Relaxed point defects in Ac2TiO5 (Pna21)

Each is one defect in a periodic cell, named by the atoms that it adds and removes. Nearby atoms may have rearranged, and its site needn't be the most stable one. Unless it was free, the lattice is the bulk crystal's, which may come from another functional.

One O vacancy (Ac24O59Ti12, charge +2), relaxed in r2SCAN:
95
Lattice="11.3463 0 0 0 11.4597 0 0 0 12.4249" pbc="T T T"
O 8.754 1.474 0.928
O 2.541 0.342 1.006
O 5.579 1.175 1.024
Ac 6.714 3.327 1.01
O 11.312 4.531 1.031
O 8.308 5.403 1
Ac 1.426 6.577 1.023
O 3.321 8.384 1.012
O 9.004 8.808 1.008
Ac 7.202 10.714 1.025
Ac 0.756 2.234 1.051
O 6.26 7.839 1.062
O 0.593 9.292 1.069
Ti 7.968 7.25 1.198
Ti 2.282 9.941 1.201
O 2.341 2.867 2.932
O 3.066 5.919 2.929
O 8.37 7.208 3.025
O 2.697 9.991 3.025
Ac 4.13 0.751 3.086
O 8.049 3.039 3.068
O 5.125 3.639 3.114
Ac 9.803 4.999 3.109
O 0.086 6.896 3.117
Ac 4.702 8.141 3.092
Ac 10.337 9.079 3.112
O 5.74 10.316 3.087
O 8.708 11.127 3.077
O 10.8 1.998 3.194
Ti 9.063 1.481 3.313
Ti 3.45 4.22 3.462
O 2.559 0.348 5.121
O 8.668 1.457 5.125
O 8.285 5.404 5.14
O 3.315 8.372 5.133
O 5.551 1.157 5.163
Ac 0.946 2.377 5.205
Ac 6.698 3.308 5.163
O 11.274 4.574 5.178
Ac 1.474 6.541 5.192
O 6.244 7.833 5.201
O 8.993 8.8 5.154
O 0.593 9.319 5.206
Ac 7.17 10.698 5.178
O 3.056 4.261 5.253
Ti 7.951 7.246 5.349
Ti 2.286 9.945 5.333
Ac 4.119 0.729 7.245
O 8.059 3.055 7.208
O 5.122 3.685 7.221
Ti 3.419 4.233 7.239
Ac 9.796 5.002 7.241
O 3.047 6.064 7.241
O 0.097 6.901 7.244
O 8.355 7.204 7.175
Ac 4.688 8.132 7.248
Ac 10.343 9.087 7.243
O 2.699 9.991 7.159
O 5.751 10.305 7.242
O 8.723 11.121 7.212
O 10.811 2.024 7.286
O 2.346 2.696 7.255
Ti 9.077 1.486 7.412
O 8.665 1.459 9.238
O 3.07 4.267 9.235
O 2.566 0.345 9.32
O 5.547 1.157 9.314
Ac 0.949 2.381 9.323
Ac 6.699 3.308 9.287
O 11.281 4.578 9.304
O 8.291 5.404 9.29
Ac 1.474 6.546 9.283
O 3.322 8.385 9.317
O 8.995 8.801 9.288
Ac 7.176 10.703 9.304
O 6.246 7.828 9.358
O 0.597 9.316 9.354
Ti 7.955 7.246 9.489
Ti 2.285 9.946 9.52
Ti 3.456 4.228 11.022
O 8.042 3.058 11.342
O 5.134 3.644 11.343
O 8.368 7.209 11.317
O 2.684 9.99 11.342
O 8.703 11.115 11.342
Ac 4.132 0.753 11.413
O 10.796 2.002 11.352
Ac 9.807 4.996 11.37
O 0.088 6.897 11.371
Ac 4.707 8.136 11.408
Ac 10.335 9.08 11.374
O 5.735 10.317 11.399
Ti 9.061 1.484 11.508
O 2.347 2.88 11.574
O 3.077 5.93 11.556

One O vacancy (Ac24O59Ti12), loosely relaxed in r2SCAN:
95
Lattice="11.3463 0 0 0 11.4597 0 0 0 12.4249" pbc="T T T"
Ti 2.254 9.93 0.791
O 8.65 1.459 0.972
O 3.004 4.234 1.026
O 8.274 5.385 1.021
O 9.003 8.771 1.021
O 0.565 9.332 0.99
O 2.559 0.297 1.056
O 5.566 1.132 1.059
Ac 0.968 2.373 1.069
Ac 6.66 3.306 1.059
O 11.252 4.562 1.053
Ac 1.535 6.464 1.068
O 6.247 7.803 1.097
O 3.321 8.397 1.06
Ac 7.217 10.702 1.054
Ti 7.956 7.222 1.241
Ac 4.131 0.711 3.119
O 2.35 2.626 3.102
O 8.012 3.044 3.105
Ac 9.809 4.964 3.122
O 3.071 6.046 3.101
O 0.091 6.868 3.115
O 8.355 7.181 3.06
Ac 4.688 8.103 3.144
Ac 10.387 9.057 3.104
O 5.773 10.284 3.123
O 8.755 11.121 3.095
O 10.763 2.092 3.16
O 5.101 3.634 3.155
Ti 9.062 1.499 3.313
Ti 3.388 4.195 3.279
O 8.663 1.459 5.137
O 2.972 4.233 5.113
O 2.586 0.301 5.195
O 5.569 1.133 5.189
Ac 0.984 2.386 5.194
Ac 6.647 3.316 5.191
O 11.242 4.563 5.19
O 8.267 5.38 5.162
Ac 1.546 6.452 5.19
O 6.253 7.81 5.232
O 3.324 8.38 5.217
O 9.008 8.775 5.15
O 0.571 9.344 5.202
Ac 7.215 10.696 5.189
Ti 7.96 7.224 5.353
Ti 2.261 9.928 5.432
O 2.341 2.642 7.24
O 8.011 3.051 7.239
O 3.091 6.036 7.233
O 8.366 7.186 7.184
Ac 10.352 9.027 7.245
O 8.757 11.115 7.233
Ac 4.161 0.754 7.27
O 10.766 2.087 7.299
O 5.092 3.593 7.294
Ac 9.817 4.963 7.258
O 0.109 6.861 7.264
Ac 4.717 8.098 7.287
O 2.743 9.974 7.339
O 5.787 10.293 7.264
Ti 9.061 1.5 7.429
Ti 3.387 4.194 7.436
O 2.607 0.335 9.34
O 5.583 1.143 9.341
O 8.655 1.461 9.263
Ac 0.984 2.388 9.341
Ac 6.663 3.323 9.334
O 2.987 4.232 9.257
O 11.249 4.558 9.334
O 8.277 5.377 9.298
Ac 1.552 6.447 9.339
O 8.996 8.777 9.291
O 0.608 9.356 9.315
Ti 2.321 9.931 9.323
Ac 7.225 10.705 9.33
O 6.248 7.78 9.374
O 3.344 8.34 9.351
Ti 7.962 7.215 9.496
O 8.368 7.184 11.319
O 2.736 9.977 11.344
Ac 4.162 0.757 11.393
O 10.768 2.081 11.44
O 2.337 2.661 11.404
O 8.014 3.053 11.38
O 5.091 3.592 11.45
Ac 9.816 4.964 11.404
O 3.087 6.029 11.401
O 0.108 6.861 11.397
Ac 4.722 8.1 11.423
Ac 10.344 9.025 11.378
O 5.784 10.293 11.402
O 8.755 11.114 11.373
Ti 9.061 1.498 11.571
Ti 3.392 4.196 11.623

One O vacancy (Ac24O59Ti12, charge -2), loosely relaxed in r2SCAN:
95
Lattice="11.3463 0 0 0 11.4597 0 0 0 12.4249" pbc="T T T"
O 3.4 8.287 0.945
O 5.583 1.12 0.98
O 11.216 4.634 0.977
O 8.253 5.43 1.006
Ac 1.543 6.484 1.05
O 9.017 8.766 1.029
O 0.548 9.321 1.003
Ti 2.303 9.849 1.046
O 8.742 1.492 1.082
Ac 0.926 2.484 1.084
Ac 6.629 3.316 1.07
O 3.049 4.267 1.087
O 6.274 7.875 1.072
Ac 7.22 10.699 1.05
Ti 7.957 7.247 1.292
O 2.779 10.039 2.842
Ac 4.163 0.733 3.132
O 10.717 2.333 3.115
O 2.362 2.495 3.08
O 8.008 3.175 3.11
O 5.044 3.443 3.082
Ac 9.827 4.956 3.116
O 3.12 6.091 3.127
O 0.104 6.904 3.098
O 8.306 7.213 3.101
Ac 4.668 8.175 3.08
Ac 10.429 9.111 3.093
O 5.839 10.307 3.104
O 8.804 11.112 3.102
Ti 9.03 1.529 3.247
Ti 3.338 4.201 3.227
O 8.565 1.488 5.125
Ac 0.956 2.4 5.133
Ac 6.602 3.336 5.136
O 2.864 4.225 5.113
O 9.038 8.79 5.148
O 2.607 0.283 5.174
O 5.557 1.129 5.221
O 11.22 4.602 5.206
O 8.262 5.422 5.157
Ac 1.544 6.466 5.159
O 6.261 7.854 5.217
O 3.341 8.467 5.159
O 0.575 9.361 5.204
Ac 7.225 10.715 5.167
Ti 7.966 7.256 5.333
Ti 2.268 9.954 5.468
O 2.323 2.582 7.172
O 7.991 3.131 7.165
Ac 9.804 4.981 7.237
O 3.129 6.079 7.157
O 8.382 7.221 7.201
Ac 10.38 9.061 7.245
O 8.789 11.116 7.173
Ac 4.141 0.762 7.264
Ti 9.029 1.537 7.287
O 10.735 2.151 7.258
O 5.05 3.563 7.258
Ti 3.345 4.189 7.282
O 0.125 6.887 7.254
Ac 4.713 8.118 7.253
O 2.631 9.97 7.282
O 5.776 10.302 7.263
O 8.55 1.492 9.105
O 2.862 4.241 9.093
O 2.596 0.332 9.327
O 5.557 1.145 9.315
Ac 1.007 2.439 9.313
Ac 6.681 3.298 9.3
O 11.224 4.588 9.312
O 8.249 5.383 9.266
Ac 1.576 6.433 9.298
O 6.248 7.767 9.304
O 3.35 8.373 9.32
O 8.993 8.847 9.263
Ac 7.256 10.762 9.301
Ti 7.974 7.246 9.403
O 0.58 9.384 9.368
Ti 2.295 9.938 9.499
O 8.398 7.216 11.228
Ac 4.162 0.731 11.368
O 10.781 2.193 11.408
O 2.36 2.68 11.421
O 8.014 3.028 11.397
O 5.123 3.577 11.405
Ac 9.792 5.007 11.363
O 3.106 6.01 11.358
O 0.132 6.875 11.362
Ac 4.762 8.095 11.373
Ac 10.356 9.033 11.378
O 2.704 9.971 11.365
O 5.812 10.288 11.368
O 8.776 11.172 11.382
Ti 9.103 1.532 11.674
Ti 3.428 4.203 11.676

One O vacancy (Ac24O59Ti12, charge -1, atomic moments summing to 1 μB), loosely relaxed in r2SCAN:
95
Lattice="11.3463 0 0 0 11.4597 0 0 0 12.4249" pbc="T T T"
Ti 2.263 9.931 0.795
O 2.525 0.338 1.012
O 8.651 1.462 0.979
O 3.007 4.237 1.021
O 11.228 4.558 1.047
O 8.255 5.395 1.025
O 3.303 8.325 1.023
O 8.993 8.759 1.027
O 0.559 9.257 1.035
O 5.553 1.128 1.079
Ac 0.976 2.379 1.067
Ac 6.644 3.303 1.062
Ac 1.518 6.486 1.064
O 6.246 7.827 1.12
Ac 7.216 10.697 1.059
Ti 7.944 7.229 1.275
Ac 4.072 0.65 3.12
O 2.362 2.631 3.1
O 8.004 3.041 3.102
O 5.12 3.721 3.149
Ac 9.81 4.955 3.128
O 3.041 6.049 3.103
O 0.068 6.847 3.118
O 8.343 7.174 3.091
Ac 4.624 8.141 3.141
Ac 10.417 9.059 3.106
O 5.786 10.286 3.119
O 8.762 11.121 3.093
O 10.759 2.092 3.161
Ti 9.059 1.497 3.306
Ti 3.387 4.211 3.282
O 8.653 1.46 5.131
O 2.98 4.234 5.118
O 2.538 0.331 5.23
O 5.553 1.132 5.169
Ac 0.996 2.388 5.193
Ac 6.631 3.312 5.187
O 11.226 4.559 5.195
O 8.252 5.376 5.168
Ac 1.53 6.469 5.193
O 6.257 7.828 5.221
O 3.306 8.323 5.246
O 8.999 8.786 5.154
O 0.566 9.264 5.168
Ac 7.207 10.694 5.182
Ti 7.957 7.231 5.337
Ti 2.263 9.929 5.44
O 2.336 2.654 7.247
O 8.006 3.047 7.235
O 3.077 6.03 7.242
O 8.378 7.188 7.181
Ac 10.375 9.036 7.226
O 8.768 11.119 7.228
Ac 4.154 0.749 7.26
O 10.766 2.083 7.295
O 5.098 3.61 7.296
Ac 9.813 4.968 7.254
O 0.098 6.859 7.275
Ac 4.712 8.105 7.28
O 5.816 10.3 7.263
Ti 9.062 1.5 7.428
Ti 3.388 4.198 7.441
O 2.839 9.976 7.38
O 2.599 0.347 9.338
O 5.587 1.138 9.334
O 8.659 1.464 9.263
Ac 0.982 2.381 9.342
Ac 6.658 3.316 9.334
O 2.994 4.229 9.264
O 11.235 4.549 9.336
O 8.262 5.378 9.291
Ac 1.541 6.447 9.34
O 3.348 8.291 9.349
O 9.023 8.789 9.285
O 0.651 9.346 9.323
Ti 2.367 9.922 9.33
Ac 7.236 10.702 9.331
O 6.274 7.818 9.366
Ti 7.977 7.231 9.473
O 8.386 7.188 11.294
O 2.853 9.979 11.306
Ac 4.154 0.75 11.395
O 10.767 2.075 11.442
O 2.33 2.673 11.398
O 8.012 3.052 11.383
O 5.099 3.612 11.445
Ac 9.809 4.976 11.403
O 3.074 6.024 11.391
O 0.097 6.858 11.386
Ac 4.716 8.106 11.423
Ac 10.365 9.026 11.395
O 5.821 10.298 11.408
O 8.771 11.115 11.377
Ti 9.062 1.498 11.578
Ti 3.392 4.202 11.616

One O vacancy (Ac24O59Ti12, charge +1, atomic moments summing to 0.5 μB), loosely relaxed in r2SCAN:
95
Lattice="11.3463 0 0 0 11.4597 0 0 0 12.4249" pbc="T T T"
O 2.568 0.335 0.999
O 5.578 1.168 1.019
O 8.717 1.468 0.968
Ac 6.668 3.341 1.007
O 11.285 4.546 1.038
O 8.29 5.401 0.999
Ac 1.494 6.508 1.045
O 3.327 8.378 1.006
O 9.005 8.805 1.008
Ac 7.201 10.707 1.032
Ac 0.881 2.316 1.07
O 6.261 7.836 1.062
O 0.586 9.325 1.065
Ti 7.967 7.247 1.2
Ti 2.284 9.937 1.193
O 8.369 7.206 3.028
O 2.694 9.985 3.02
Ac 4.121 0.741 3.094
O 2.344 2.717 3.066
O 8.026 3.054 3.056
O 5.114 3.646 3.088
Ac 9.803 4.994 3.104
O 3.08 6.038 3.067
O 0.092 6.886 3.106
Ac 4.695 8.139 3.1
Ac 10.355 9.066 3.103
O 5.76 10.316 3.092
O 8.727 11.122 3.073
O 10.777 2.041 3.165
Ti 9.054 1.494 3.276
Ti 3.426 4.226 3.357
O 2.574 0.332 5.141
O 8.651 1.465 5.102
Ac 6.682 3.311 5.147
O 8.276 5.404 5.141
O 9.004 8.796 5.149
O 5.553 1.153 5.169
Ac 0.959 2.385 5.191
O 2.976 4.267 5.228
O 11.252 4.579 5.173
Ac 1.5 6.521 5.178
O 6.249 7.832 5.207
O 3.331 8.394 5.151
O 0.586 9.329 5.208
Ac 7.187 10.703 5.169
Ti 7.956 7.246 5.35
Ti 2.283 9.944 5.352
O 8.045 3.065 7.192
O 5.094 3.665 7.214
Ti 3.385 4.228 7.196
Ac 9.806 5.001 7.238
O 3.057 6.075 7.244
O 8.362 7.205 7.177
Ac 10.351 9.075 7.243
O 2.688 9.987 7.178
O 5.76 10.31 7.246
O 8.734 11.122 7.205
Ac 4.117 0.737 7.25
O 10.792 2.046 7.286
O 2.335 2.667 7.259
O 0.096 6.898 7.251
Ac 4.696 8.133 7.252
Ti 9.068 1.496 7.399
O 8.653 1.467 9.22
O 3.018 4.267 9.236
O 2.573 0.336 9.316
O 5.557 1.156 9.311
Ac 0.95 2.38 9.327
Ac 6.703 3.305 9.274
O 11.269 4.574 9.312
O 8.29 5.401 9.292
Ac 1.493 6.526 9.292
O 3.328 8.393 9.311
O 9.003 8.798 9.294
Ac 7.194 10.71 9.308
O 6.251 7.817 9.357
O 0.588 9.33 9.356
Ti 7.961 7.243 9.494
Ti 2.283 9.945 9.516
Ti 3.442 4.226 11.046
O 5.126 3.647 11.325
O 8.372 7.206 11.322
O 2.683 9.986 11.342
Ac 4.131 0.75 11.403
O 10.789 2.044 11.407
O 8.031 3.049 11.351
Ac 9.815 4.99 11.386
O 0.102 6.884 11.392
Ac 4.705 8.133 11.401
Ac 10.354 9.061 11.39
O 5.75 10.315 11.392
O 8.727 11.13 11.353
O 2.35 2.796 11.481
O 3.075 5.987 11.457
Ti 9.067 1.497 11.564
